Relaxed structures from a DFT study of an adatom of In on free-standing monolayer 1T-SnS2

They can include metastable forms and reference structures, such as a clean host or a free molecule. Learned potentials proposed many of the starting structures, and made any amorphous part.

A slab (InS72Sn36, charge -1), relaxed in r2SCAN+rVV10:
109
Lattice="21.931 0 0 -10.9655 18.9928 0 0 0 19" pbc="T T F"
S 1.916 1.106 7.016
S 20.017 1.105 7.015
S 10.967 16.782 7.016
S 5.492 1.074 7.079
S 9.16 1.062 7.104
S 12.773 1.062 7.104
S 16.44 1.075 7.078
S 0.002 4.215 7.1
S 3.677 4.218 7.078
S 7.324 4.228 7.095
S 10.967 4.207 7.1
S 14.609 4.228 7.094
S 18.256 4.218 7.077
S -1.808 7.398 7.107
S 1.81 7.398 7.107
S 5.5 7.402 7.103
S 9.127 7.394 7.1
S 12.806 7.394 7.1
S 16.433 7.402 7.103
S 0.001 10.538 7.117
S 7.307 10.531 7.104
S 10.967 10.538 7.096
S 14.626 10.531 7.104
S -3.653 10.553 7.115
S 3.655 10.553 7.115
S -5.462 13.728 7.109
S -1.839 13.725 7.118
S 1.841 13.725 7.117
S 5.465 13.728 7.109
S 9.151 13.7 7.08
S 12.782 13.701 7.08
S -7.314 16.886 7.102
S -3.654 16.861 7.109
S 0.001 16.882 7.117
S 3.656 16.861 7.108
S 7.316 16.885 7.101
Sn 0.001 0 8.337
Sn 3.689 0.021 8.526
Sn 18.244 0.021 8.524
Sn 1.863 3.184 8.524
Sn 20.07 3.184 8.523
Sn 9.14 15.789 8.524
Sn 12.793 15.789 8.526
Sn 7.322 0.002 8.571
Sn 10.966 0.001 8.58
Sn 14.611 0.002 8.571
Sn 5.505 3.178 8.555
Sn 9.144 3.168 8.571
Sn 12.789 3.168 8.571
Sn 16.428 3.178 8.554
Sn -3.66 6.34 8.569
Sn 0.001 6.338 8.576
Sn 3.662 6.34 8.569
Sn 7.315 6.335 8.57
Sn 10.966 6.331 8.571
Sn 14.618 6.335 8.57
Sn -5.482 9.497 8.579
Sn -1.827 9.499 8.583
Sn 1.829 9.499 8.583
Sn 5.484 9.497 8.579
Sn 9.138 9.492 8.571
Sn 12.795 9.491 8.571
Sn 10.966 12.638 8.556
Sn -7.305 12.653 8.571
Sn -3.653 12.661 8.584
Sn 0.001 12.662 8.587
Sn 3.655 12.662 8.584
Sn 7.307 12.653 8.571
Sn -5.476 15.825 8.579
Sn -1.825 15.827 8.585
Sn 1.827 15.827 8.584
Sn 5.478 15.825 8.578
S 0.001 2.11 9.979
S 3.649 2.108 10.009
S 7.309 2.133 10.038
S 10.967 2.112 10.044
S 14.625 2.133 10.038
S 18.283 2.108 10.007
S -1.812 5.247 10.029
S 1.814 5.248 10.029
S 5.501 5.264 10.037
S 9.126 5.269 10.04
S 12.807 5.269 10.04
S 16.432 5.263 10.037
S 7.312 8.441 10.043
S 14.621 8.441 10.043
S -3.655 8.454 10.049
S 3.657 8.455 10.049
S 10.967 8.457 10.04
S 5.473 11.6 10.05
S 9.159 11.599 10.039
S 12.774 11.598 10.038
S -7.327 14.799 10.032
S 7.329 14.8 10.031
S 10.966 14.78 10.009
S -9.139 17.939 9.981
S -5.513 17.94 10.032
S 5.517 17.94 10.031
S 9.139 17.939 9.98
S 0.001 8.437 10.051
S -5.471 11.599 10.05
S -1.84 11.599 10.055
S 1.842 11.599 10.055
S -3.658 14.775 10.053
S 0.001 14.788 10.056
S 3.66 14.775 10.052
S -1.815 17.933 10.05
S 1.817 17.933 10.05
In -0.001 0.001 11.985

A slab (InS72Sn36, charge -1), relaxed in rev-vdW-DF2:
109
Lattice="22.0974 0 0 -11.0487 19.1369 0 0 0 19" pbc="T T F"
S 1.933 1.116 6.983
S 20.164 1.117 6.982
S 11.05 16.905 6.983
S 5.536 1.085 7.056
S 9.233 1.073 7.092
S 12.866 1.073 7.094
S 16.561 1.087 7.058
S 11.05 4.239 7.092
S 0.002 4.252 7.074
S 3.709 4.252 7.056
S 7.382 4.262 7.082
S 14.717 4.262 7.084
S 18.389 4.253 7.058
S 12.903 7.45 7.092
S -1.821 7.458 7.093
S 1.824 7.458 7.093
S 5.545 7.46 7.093
S 9.195 7.451 7.093
S 16.554 7.46 7.093
S -3.681 10.632 7.106
S 0.001 10.618 7.109
S 3.684 10.633 7.108
S 7.362 10.606 7.094
S 11.049 10.615 7.083
S 14.737 10.607 7.092
S -5.501 13.83 7.092
S -1.853 13.829 7.108
S 1.855 13.829 7.11
S 5.502 13.831 7.095
S 9.222 13.8 7.058
S 12.878 13.801 7.057
S -7.366 17.012 7.073
S -3.678 16.987 7.091
S 0.001 17.011 7.107
S 3.681 16.987 7.094
S 7.367 17.011 7.075
Sn 0.001 0.001 8.317
Sn 3.719 0.021 8.513
Sn 18.38 0.022 8.512
Sn 1.878 3.21 8.513
Sn 20.221 3.21 8.513
Sn 9.208 15.907 8.513
Sn 12.891 15.908 8.513
Sn 7.377 0.002 8.574
Sn 11.049 0.001 8.588
Sn 14.722 0.001 8.577
Sn 5.547 3.203 8.555
Sn 9.213 3.192 8.58
Sn 12.885 3.192 8.581
Sn 16.552 3.203 8.558
Sn -3.688 6.388 8.576
Sn 0.001 6.387 8.577
Sn 3.69 6.388 8.575
Sn 7.37 6.383 8.58
Sn 11.049 6.38 8.584
Sn 14.728 6.383 8.58
Sn -5.524 9.569 8.588
Sn -1.84 9.571 8.593
Sn 1.842 9.571 8.593
Sn 5.525 9.569 8.59
Sn 9.207 9.564 8.581
Sn 12.892 9.564 8.579
Sn -7.361 12.749 8.574
Sn 7.362 12.749 8.577
Sn 11.049 12.733 8.557
Sn -3.68 12.758 8.592
Sn 0.001 12.759 8.6
Sn 3.682 12.758 8.594
Sn -5.517 15.944 8.575
Sn -1.839 15.947 8.592
Sn 1.841 15.947 8.594
Sn 5.519 15.944 8.578
S 0.001 2.121 9.977
S 3.673 2.12 10.017
S 18.426 2.121 10.019
S -1.822 5.282 10.047
S 1.824 5.282 10.047
S -7.385 14.918 10.046
S 7.388 14.918 10.049
S 11.05 14.897 10.018
S -9.21 18.076 9.978
S -5.562 18.076 10.046
S 5.564 18.076 10.048
S 9.214 18.078 9.976
S 11.049 2.128 10.072
S 7.361 2.15 10.061
S 14.738 2.151 10.063
S 5.543 5.299 10.062
S 9.192 5.307 10.07
S 12.906 5.308 10.07
S 16.555 5.3 10.063
S -3.683 8.52 10.077
S 0.001 8.498 10.077
S 3.685 8.518 10.078
S 7.368 8.505 10.073
S 11.05 8.524 10.07
S 14.731 8.506 10.071
S -5.513 11.688 10.076
S -1.858 11.686 10.085
S 1.859 11.686 10.086
S 5.514 11.687 10.079
S 9.233 11.688 10.063
S 12.868 11.688 10.062
S -3.689 14.889 10.076
S 0 14.904 10.085
S 3.69 14.889 10.079
S -1.83 18.069 10.076
S 1.829 18.069 10.078
In 0.003 0 12.018
